Crystal record: Zn3As2P4 (P-43m)

This crystal was built from Mg3Sb2P4 (P-43m; itself a randomly generated crystal) by replacing Sb by As, then replacing Mg by Zn.

The geometry is from r2SCAN (our DFT code, 500 eV cutoff) under symmetry constraints. Values from LDA (VASP), the machine-learned potential PET-MAD-S 1.6 and PBE (our DFT code) follow a separate relaxation.

Computing times, on virtual CPUs of a shared Intel Xeon (Granite Rapids) server
Method | k-points | One run
r2SCAN (our DFT code) | 6×6×6 | 1.7 min on 1 CPU
r2SCAN (VASP) | 6×6×6 | not given
LDA (VASP) | 6×6×6 | not given
PBE (our DFT code) | 6×6×6 | 24 s on 1 CPU
r2SCAN (our DFT code, second run) | 6×6×6 | 26 s on 1 CPU
PET-MAD-S 1.6 | n/a | under 1 s on 1 CPU
One run is the wall time to compute the 9-atom cell from scratch, at fixed geometry with those k-points, plus any analysis of its bands, orbitals and charges, which differs between methods.

The density of states is a broadened average over interpolated bands, and can be 20% or more from the value at the Fermi level itself. The formation energy's elemental references include orthorhombic P.

The crystal is cubic, P-43m (No. 215), with a = 5.676 Å. Its sites are Zn 3d (0, 0, 1/2); P 4e (0.250, 0.250, 0.250); As 1a (0, 0, 0), 1b (1/2, 1/2, 1/2).

Property | r2SCAN | LDA | PET-MAD-S 1.6 | PBE
Formation energy (eV/atom) | 0.086 | 0.122 | 0.089 | 0.085
Volume per atom (Å³) | 20.31 | 19.63 | 19.88 | 20.90
Bulk modulus (GPa) | n/a | n/a | 71 | n/a
Density of states within 0.4 eV of E_F (states/eV per atom) | 0.22 | 0.24 | n/a | 0.24

It has no band gap in r2SCAN, and the states at the Fermi level are mainly As p and P p.

At 0 K, PET-MAD-S 1.6 finds no imaginary vibration in a supercell of 72 atoms. In r2SCAN it is unstable against its elements.